Relaxed structures: Fm-3m NaCl(100) on P-43m Cu3TaSe4(100)

4 cells of NaCl(100) on 2 of Cu3TaSe4(100), with [01-1] along [011]; the film is strained by +1.2% and +1.2% in the plane and −0.3% along its normal. The learned potential PET-MAD placed the film on the substrate, for up to three pairs of terminations. DFT then relaxed up to 6 Å on each side of the interface, with the rest of the substrate held and the rest of the film rigid, and the same atoms of each slab alone.

The interface (28 Cl, 24 Cu, 28 Na, 32 Se and 8 Ta atoms), relaxed in r2SCAN+rVV10:
120
Lattice="5.6194 5.6194 0 -5.6194 5.6194 0 0 0 53.76" pbc="T T F"
Cu 2.8 2.812 6.681
Se 1.371 1.375 7.81
Se -1.388 4.231 7.774
Se 4.24 4.24 7.809
Se 1.387 7.006 7.769
Ta 2.807 8.429 9.106
Cu -0.005 2.867 9.207
Cu -2.756 5.614 9.203
Cu 2.743 5.622 9.205
Cu 0 8.363 9.204
Ta 2.806 2.809 9.256
Se 1.39 4.224 10.646
Se -1.399 7.009 10.643
Se 4.202 7.028 10.567
Se 1.407 9.823 10.569
Cu -2.81 2.81 12.004
Cu 2.81 2.81 12.004
Se 1.397 1.397 13.401
Se -1.397 4.222 13.401
Se 4.222 4.222 13.401
Se 1.397 7.017 13.401
Ta -2.81 2.81 14.814
Cu 0 2.81 14.814
Ta 2.81 2.81 14.814
Cu -2.81 5.619 14.814
Cu 2.81 5.619 14.814
Cu 0 8.429 14.814
Se -1.397 1.397 16.226
Se -4.222 4.222 16.226
Se 1.397 4.222 16.226
Se -1.397 7.017 16.226
Cu -2.81 2.81 17.623
Cu 2.81 2.81 17.623
Se 1.397 1.397 19.02
Se -1.397 4.222 19.02
Se 4.222 4.222 19.02
Se 1.397 7.017 19.02
Ta -2.81 2.81 20.433
Cu 0 2.81 20.433
Ta 2.81 2.81 20.433
Cu -2.81 5.619 20.433
Cu 2.81 5.619 20.433
Cu 0 8.429 20.433
Se -1.397 1.397 21.846
Se -4.222 4.222 21.846
Se 1.397 4.222 21.846
Se -1.397 7.017 21.846
Cu -2.807 2.812 23.22
Cu -2.807 8.431 23.256
Se -1.391 4.219 24.596
Se -4.207 7.021 24.648
Se 1.406 7.019 24.598
Se -1.396 9.834 24.646
Ta -2.8 2.808 26.006
Cu 0.01 2.839 26.017
Cu -2.768 5.619 26.02
Cu 2.785 5.617 26.016
Cu 0.007 8.399 26.019
Ta -2.801 8.428 26.092
Se -1.377 1.383 27.415
Se -4.221 4.231 27.421
Se 1.383 4.243 27.414
Se -1.366 6.995 27.415
Cu -2.8 2.801 28.705
Cl -1.506 4.085 30.336
Cl 1.546 7.138 30.338
Na 1.457 4.179 30.35
Na -1.407 7.044 30.352
Cl -4.169 7.04 30.502
Cl -1.403 9.806 30.5
Na -1.228 1.246 30.56
Na -4.344 4.364 30.566
Na -1.399 4.185 33.178
Cl 1.397 4.235 33.175
Na -4.165 7.04 33.217
Cl -1.35 6.982 33.175
Na 1.447 7.031 33.18
Na -1.408 9.796 33.216
Cl -1.375 1.387 33.257
Cl -4.197 4.21 33.259
Na -1.381 1.394 35.984
Na -4.19 4.203 35.984
Cl -1.381 4.203 35.984
Na 1.429 4.203 35.984
Cl -4.19 7.013 35.984
Na -1.381 7.013 35.984
Cl 1.429 7.013 35.984
Cl -1.381 9.823 35.984
Cl -1.381 1.394 38.753
Cl -4.19 4.203 38.753
Na -1.381 4.203 38.753
Cl 1.429 4.203 38.753
Na -4.19 7.013 38.753
Cl -1.381 7.013 38.753
Na 1.429 7.013 38.753
Na -1.381 9.823 38.753
Na -1.381 1.394 41.521
Na -4.19 4.203 41.521
Cl -1.381 4.203 41.521
Na 1.429 4.203 41.521
Cl -4.19 7.013 41.521
Na -1.381 7.013 41.521
Cl 1.429 7.013 41.521
Cl -1.381 9.823 41.521
Cl -1.378 1.394 44.278
Cl -4.188 4.203 44.278
Na -1.367 4.21 44.308
Cl 1.432 4.203 44.278
Na -4.177 7.02 44.308
Cl -1.378 7.013 44.278
Na 1.443 7.02 44.308
Na -1.367 9.83 44.308
Na -1.375 1.396 47.006
Na -4.185 4.205 47.006
Na 1.435 4.205 47.006
Na -1.375 7.015 47.006
Cl -1.376 4.203 47.109
Cl -4.186 7.013 47.109
Cl 1.434 7.013 47.109
Cl -1.376 9.823 47.109

The strained slab of Fm-3m NaCl(100) alone (28 Cl and 28 Na atoms), relaxed in r2SCAN+rVV10:
56
Lattice="5.6194 5.6194 0 -5.6194 5.6194 0 0 0 30.24" pbc="T T F"
Cl -1.373 4.199 6.769
Cl -4.183 7.01 6.768
Cl 1.438 7.006 6.772
Cl -1.37 9.815 6.765
Na -1.373 1.39 6.874
Na -4.18 4.199 6.871
Na 1.436 4.2 6.871
Na -1.373 7.009 6.866
Cl -1.372 1.389 9.595
Cl -4.181 4.196 9.593
Na -1.365 4.198 9.558
Cl 1.435 4.201 9.592
Na -4.182 7.008 9.559
Cl -1.376 7.009 9.595
Na 1.433 7.014 9.558
Na -1.374 9.818 9.556
Na -1.378 1.389 12.35
Na -4.188 4.199 12.35
Cl -1.378 4.199 12.35
Na 1.431 4.199 12.35
Cl -4.188 7.008 12.35
Na -1.378 7.008 12.35
Cl 1.431 7.008 12.35
Cl -1.378 9.818 12.35
Cl -1.378 1.389 15.119
Cl -4.188 4.199 15.119
Na -1.378 4.199 15.119
Cl 1.431 4.199 15.119
Na -4.188 7.008 15.119
Cl -1.378 7.008 15.119
Na 1.431 7.008 15.119
Na -1.378 9.818 15.119
Na -1.378 1.389 17.887
Na -4.188 4.199 17.887
Cl -1.378 4.199 17.887
Na 1.431 4.199 17.887
Cl -4.188 7.008 17.887
Na -1.378 7.008 17.887
Cl 1.431 7.008 17.887
Cl -1.378 9.818 17.887
Cl -1.376 1.389 20.644
Cl -4.185 4.199 20.644
Cl 1.434 4.199 20.644
Cl -1.376 7.008 20.644
Na -1.365 4.206 20.674
Na -4.175 7.015 20.674
Na 1.445 7.015 20.674
Na -1.365 9.825 20.674
Na -1.373 1.391 23.372
Na -4.183 4.201 23.372
Na 1.437 4.201 23.372
Na -1.373 7.01 23.372
Cl -1.374 4.199 23.475
Cl -4.184 7.008 23.475
Cl 1.436 7.008 23.475
Cl -1.374 9.818 23.475
